Relaxed crystal structures

RbTeO2F (P21/m), relaxed in r2SCAN:
{"group": "P2_1/m", "cell": {"a": 4.61, "b": 6.51, "c": 7.497, "beta": 105.42}, "sites": [["Rb", "2e", 0.1839, 0.25, 0.3497], ["Te", "2e", 0.4061, 0.25, 0.8742], ["O", "4f", 0.3385, 0.0309, 0.7176], ["F", "2e", 0.8563, 0.25, 0.9137]]}

Rb3TeF (Pm-3m), relaxed in r2SCAN:
{"group": "Pm-3m", "cell": {"a": 5.524}, "sites": [["Te", "1a", 0, 0, 0], ["F", "1b", 0.5, 0.5, 0.5], ["Rb", "3c", 0, 0.5, 0.5]]}

Rb6(TeO3)TeF2 (R3m), relaxed in r2SCAN:
{"group": "R3m", "cell": {"a": 8.163, "c": 18.742}, "sites": [["Te", "3a", 0, 0, 0], ["Te", "3a", 0, 0, 0.5321], ["F", "3a", 0, 0, 0.2579], ["F", "3a", 0, 0, 0.7712], ["Rb", "9b", 0.4929, 0.5071, 0.019], ["Rb", "9b", 0.5109, 0.4891, 0.5013], ["O", "9b", 0.1159, 0.8841, 0.0463]]}

Rb4(TeO3)Te (P3m1), relaxed in r2SCAN:
{"group": "P3m1", "cell": {"a": 6.338, "c": 7.567}, "sites": [["Rb", "1a", 0, 0, 0], ["Rb", "1a", 0, 0, 0.4992], ["Rb", "1b", "1/3", "2/3", 0.1144], ["Rb", "1c", "2/3", "1/3", 0.773], ["Te", "1b", "1/3", "2/3", 0.6455], ["Te", "1c", "2/3", "1/3", 0.2689], ["O", "3d", 0.1845, 0.8155, 0.7634]]}

Rb2OTe (P31m), relaxed in r2SCAN:
{"group": "P31m", "cell": {"a": 10.762, "c": 7.661}, "sites": [["Te", "1a", 0, 0, 0.75], ["Rb", "1a", 0, 0, 0.2562], ["Te", "2b", "1/3", "2/3", 0.628], ["Rb", "2b", "1/3", "2/3", 0.0974], ["Rb", "3c", 0.3062, 0, -0.0208], ["Rb", "3c", 0.3143, 0, 0.4876], ["Rb", "3c", 0.6485, 0, 0.7622], ["Te", "3c", 0.6504, 0, 0.2577], ["O", "6d", 0.4914, 0.6794, 0.7456]]}

Rb6(TeO3)TeF2 (P3m1), relaxed in r2SCAN:
{"group": "P3m1", "cell": {"a": 7.981, "c": 6.641}, "sites": [["F", "1a", 0, 0, 0], ["F", "1a", 0, 0, 0.5012], ["Rb", "3d", 0.1613, 0.8387, 0.2314], ["Rb", "3d", 0.8319, 0.1681, 0.7644], ["Te", "1b", "1/3", "2/3", 0.7655], ["Te", "1c", "2/3", "1/3", 0.3186], ["O", "3d", 0.452, 0.548, 0.8951]]}

Rb6(TeO3)TeF2 (Cm), relaxed in r2SCAN:
{"group": "Cm", "cell": {"a": 7.792, "b": 7.972, "c": 11.251, "beta": 91.78}, "sites": [["Te", "2a", 0.982, 0, 0.991], ["Te", "2a", -0.0302, 0, 0.5201], ["O", "2a", 0.9319, 0, 0.1509], ["O", "4b", 0.1345, 0.18, 0.9826], ["F", "2a", 0.4556, 0, 0.2538], ["F", "2a", 0.4781, 0, 0.7481], ["Rb", "2a", 0.468, 0, 0.0023], ["Rb", "2a", 0.4685, 0, 0.4991], ["Rb", "4b", 0.2024, 0.2469, 0.2517], ["Rb", "4b", 0.2276, 0.2499, 0.7404]]}

Rb2OTe (P321), relaxed in r2SCAN:
{"group": "P321", "cell": {"a": 10.777, "c": 7.649}, "sites": [["Te", "1a", 0, 0, 0], ["Rb", "1b", 0, 0, 0.5], ["Te", "2d", "1/3", "2/3", 0.8788], ["Rb", "2d", "1/3", "2/3", 0.3468], ["Rb", "6g", 0.3087, -0.0026, 0.246], ["Rb", "3e", 0.6497, 0, 0], ["Te", "3f", 0.6509, 0, 0.5], ["O", "6g", 0.4912, 0.6793, -0.0035]]}

Rb2OTe (Cmc21), relaxed in r2SCAN:
{"group": "Cmc2_1", "cell": {"a": 18.343, "b": 10.926, "c": 7.627}, "sites": [["Te", "4a", 0, 0.1616, 0.63], ["Te", "8b", 0.3414, 0.1719, 0.7636], ["Rb", "4a", 0, 0.8394, 0.609], ["Rb", "8b", 0.3383, 0.8261, 0.766], ["Rb", "4a", 0, 0.5039, 0.9909], ["Rb", "8b", 0.3179, 0.4935, 0.9829], ["O", "4a", 0, 0.3088, 0.7543], ["O", "8b", 0.0779, 0.0832, 0.7413]]}
